Relaxed crystal structures

Ti3BN (Cmcm), relaxed in PBEsol:
{"group": "Cmcm", "cell": {"a": 3.048, "b": 9.73, "c": 7.613}, "sites": [["Ti", "4c", 0, 0.0736, 0.25], ["Ti", "8f", 0, 0.3643, 0.0635], ["B", "4c", 0, 0.7431, 0.25], ["N", "4a", 0, 0, 0]]}

Ti3BN (P21/m), relaxed in r2SCAN:
{"group": "P2_1/m", "cell": {"a": 4.729, "b": 3.022, "c": 8.258, "beta": 98.5}, "sites": [["Ti", "2e", 0.1587, 0.25, 0.1294], ["Ti", "2e", 0.3002, 0.25, 0.764], ["Ti", "2e", 0.768, 0.25, 0.5509], ["B", "2e", 0.5949, 0.25, 0.0164], ["N", "2e", 0.9689, 0.25, 0.3431]]}

Ti3BN (Pnma), relaxed in r2SCAN:
{"group": "Pnma", "cell": {"a": 16.256, "b": 3.025, "c": 4.737}, "sites": [["Ti", "4c", 0.0665, 0.25, 0.6276], ["Ti", "4c", 0.8819, 0.25, 0.8609], ["Ti", "4c", 0.2749, 0.25, 0.1041], ["B", "4c", 0.0081, 0.25, 0.0911], ["N", "4c", 0.1725, 0.25, 0.3723]]}

Hf3BN (Pnma), relaxed in r2SCAN:
{"group": "Pnma", "cell": {"a": 17.498, "b": 3.206, "c": 5.124}, "sites": [["Hf", "4c", 0.0649, 0.25, 0.6309], ["Hf", "4c", 0.8822, 0.25, 0.8626], ["Hf", "4c", 0.2759, 0.25, 0.116], ["B", "4c", 0.009, 0.25, 0.0816], ["N", "4c", 0.1705, 0.25, 0.3764]]}

Ti3BN (Pmn21), relaxed in r2SCAN:
{"group": "Pmn2_1", "cell": {"a": 3.029, "b": 16.194, "c": 4.74}, "sites": [["Ti", "2a", 0, 0.971, 0.872], ["Ti", "2a", 0, 0.162, 0.6292], ["Ti", "2a", 0, 0.7893, 0.6333], ["Ti", "2a", 0, 0.6796, 0.0943], ["Ti", "2a", 0, 0.3662, 0.0951], ["Ti", "2a", 0, 0.4782, 0.6431], ["B", "2a", 0, 0.9181, 0.4007], ["B", "2a", 0, 0.1006, 0.0857], ["N", "2a", 0, 0.2658, 0.3669], ["N", "2a", 0, 0.5784, 0.3676]]}

Ti3BN (C2/m), relaxed in r2SCAN:
{"group": "C2/m", "cell": {"a": 11.413, "b": 3.022, "c": 7.515, "beta": 116.36}, "sites": [["Ti", "4i", 0.5611, 0, 0.7794], ["Ti", "4i", 0.1375, 0, 0.1486], ["Ti", "4i", 0.8448, 0, 0.4589], ["B", "4i", 0.7658, 0, 0.0678], ["N", "4i", 0.6411, 0, 0.3442]]}

Ti3BN (P21/m), relaxed in r2SCAN:
{"group": "P2_1/m", "cell": {"a": 6.483, "b": 3.043, "c": 11.963, "beta": 95.89}, "sites": [["Ti", "2e", 0.9835, 0.25, 0.9034], ["Ti", "2e", 0.4783, 0.25, 0.8924], ["Ti", "2e", 0.2738, 0.25, 0.2527], ["Ti", "2e", 0.8291, 0.25, 0.2646], ["Ti", "2e", 0.8687, 0.25, 0.5665], ["Ti", "2e", 0.4316, 0.25, 0.593], ["B", "2e", 0.2627, 0.25, 0.0415], ["B", "2e", 0.7541, 0.25, 0.042], ["N", "2e", 0.9486, 0.25, 0.7333], ["N", "2e", 0.3509, 0.25, 0.423]]}
